Computed properties of Zr2AgAuIn4 (Amm2)

Zr2AgAuIn4 was built from ZrAuZn2 (Cmcm; itself a constructed crystal) by replacing 50% of the Au by Ag in an ordered pattern, then replacing Zn by In.

How was it computed?
The DFT code relaxed the cell in r2SCAN, with the DFT code's soft PAW datasets, plane waves to 500 eV, Gaussian smearing of 0.1 eV. A copy was also relaxed with the hybrid HSE06, PBEsol and the machine-learned potential MACE-MPA-0.

Computing times, on virtual CPUs of a shared AMD EPYC server
Method | k-points | One run
r2SCAN | 9×8×8 | 2.4 min on 1 CPU
PBEsol | 9×8×8 | 2.2 min on 1 CPU
HSE06 | 7×7×7 | 76 s on 8 CPUs
MACE-MPA-0 | n/a | under 1 s on 1 CPU
One run is the wall time to compute the 8-atom cell from scratch, at fixed geometry with those k-points, plus any analysis of its bands, orbitals and charges, which differs between methods.

HSE06 tends to make a metal's bands too wide and its moments too large, so a GGA is often nearer to measurement. The density of states is a broadened average over interpolated bands, and can be 20% or more from the value at the Fermi level itself.

Where are the atoms?
data_Zr2AgAuIn4
_symmetry_space_group_name_H-M 'Amm2'
_symmetry_Int_Tables_number 38
_cell_length_a 4.689
_cell_length_b 6.748
_cell_length_c 10.543
_cell_angle_alpha 90
_cell_angle_beta 90
_cell_angle_gamma 90
loop_
_atom_site_label
_atom_site_fract_x
_atom_site_fract_y
_atom_site_fract_z
In1 0 0.2276 0.4035
In2 0.5 0.27 0.0944
Zr1 0 0 0.1429
Zr2 0.5 0 0.8529
Au1 0 0 0.6825
Ag1 0.5 0 0.3259

What does the calculation predict?
Formation energy (eV/atom): r2SCAN gives −0.294, HSE06 gives −0.284, PBEsol gives −0.283, MACE-MPA-0 gives −0.256
Volume per atom (Å³): r2SCAN gives 20.85, HSE06 gives 20.85, PBEsol gives 20.27, MACE-MPA-0 gives 21.23
Density of states at E_F (states/eV per atom): r2SCAN gives 0.44, HSE06 gives 0.36, PBEsol gives 0.53

It has no band gap in r2SCAN, and the states at the Fermi level are mainly Zr d and In p. It has none in HSE06 either.

What is known of its stability?
At 0 K, MACE-MPA-0 finds it unstable against strain.